Relaxed crystal structures

Sc7TiN8 (Fm-3m), relaxed in r2SCAN:
{"group": "Fm-3m", "cell": {"a": 8.911}, "sites": [["Ti", "4a", 0, 0, 0], ["Sc", "4b", 0.5, 0.5, 0.5], ["Sc", "24d", 0, 0.25, 0.25], ["N", "24e", 0.244, 0, 0], ["N", "8c", 0.25, 0.25, 0.25]]}

MgSc7N8 (Fm-3m), relaxed in r2SCAN:
{"group": "Fm-3m", "cell": {"a": 8.973}, "sites": [["Mg", "4a", 0, 0, 0], ["Sc", "4b", 0.5, 0.5, 0.5], ["Sc", "24d", 0, 0.25, 0.25], ["N", "24e", 0.2523, 0, 0], ["N", "8c", 0.25, 0.25, 0.25]]}

Sc4MgB4N3 (P-3m1), relaxed in r2SCAN:
{"group": "P-3m1", "cell": {"a": 3.142, "c": 14.888}, "sites": [["Mg", "1a", 0, 0, 0], ["B", "2d", "1/3", "2/3", 0.1178], ["B", "2d", "1/3", "2/3", 0.8812], ["Sc", "2c", 0, 0, 0.2391], ["N", "2d", "1/3", "2/3", 0.3241], ["Sc", "2d", "1/3", "2/3", 0.5868], ["N", "1b", 0, 0, 0.5]]}

Sc4TiB4N3 (P-3m1), relaxed in r2SCAN:
{"group": "P-3m1", "cell": {"a": 3.123, "c": 14.641}, "sites": [["Ti", "1a", 0, 0, 0], ["B", "2d", "1/3", "2/3", 0.1067], ["B", "2d", "1/3", "2/3", 0.8904], ["Sc", "2c", 0, 0, 0.236], ["N", "2d", "1/3", "2/3", 0.3201], ["Sc", "2d", "1/3", "2/3", 0.588], ["N", "1b", 0, 0, 0.5]]}

Sc6MgB8N3 (P-3m1), relaxed in r2SCAN:
{"group": "P-3m1", "cell": {"a": 3.143, "c": 21.911}, "sites": [["Mg", "1a", 0, 0, 0], ["B", "2d", "1/3", "2/3", 0.0808], ["B", "2d", "1/3", "2/3", 0.9193], ["Sc", "2c", 0, 0, 0.1594], ["B", "2d", "1/3", "2/3", 0.2387], ["B", "2d", "1/3", "2/3", 0.7599], ["Sc", "2c", 0, 0, 0.3235], ["N", "2d", "1/3", "2/3", 0.3802], ["Sc", "2d", "1/3", "2/3", 0.5588], ["N", "1b", 0, 0, 0.5]]}

LiSc6B8N3 (P-3m1), relaxed in r2SCAN:
{"group": "P-3m1", "cell": {"a": 3.14, "c": 21.703}, "sites": [["Li", "1a", 0, 0, 0], ["B", "2d", "1/3", "2/3", 0.0782], ["B", "2d", "1/3", "2/3", 0.9219], ["Sc", "2c", 0, 0, 0.1549], ["B", "2d", "1/3", "2/3", 0.2363], ["B", "2d", "1/3", "2/3", 0.7623], ["Sc", "2c", 0, 0, 0.3216], ["N", "2d", "1/3", "2/3", 0.379], ["Sc", "2d", "1/3", "2/3", 0.5594], ["N", "1b", 0, 0, 0.5]]}

Sc6VB8N3 (P-3m1), relaxed in r2SCAN:
{"group": "P-3m1", "cell": {"a": 3.114, "c": 21.527}, "sites": [["V", "1a", 0, 0, 0], ["B", "2d", "1/3", "2/3", 0.0703], ["B", "2d", "1/3", "2/3", 0.9297], ["Sc", "2c", 0, 0, 0.1523], ["B", "2d", "1/3", "2/3", 0.2332], ["B", "2d", "1/3", "2/3", 0.7654], ["Sc", "2c", 0, 0, 0.3195], ["N", "2d", "1/3", "2/3", 0.3775], ["Sc", "2d", "1/3", "2/3", 0.5601], ["N", "1b", 0, 0, 0.5]]}
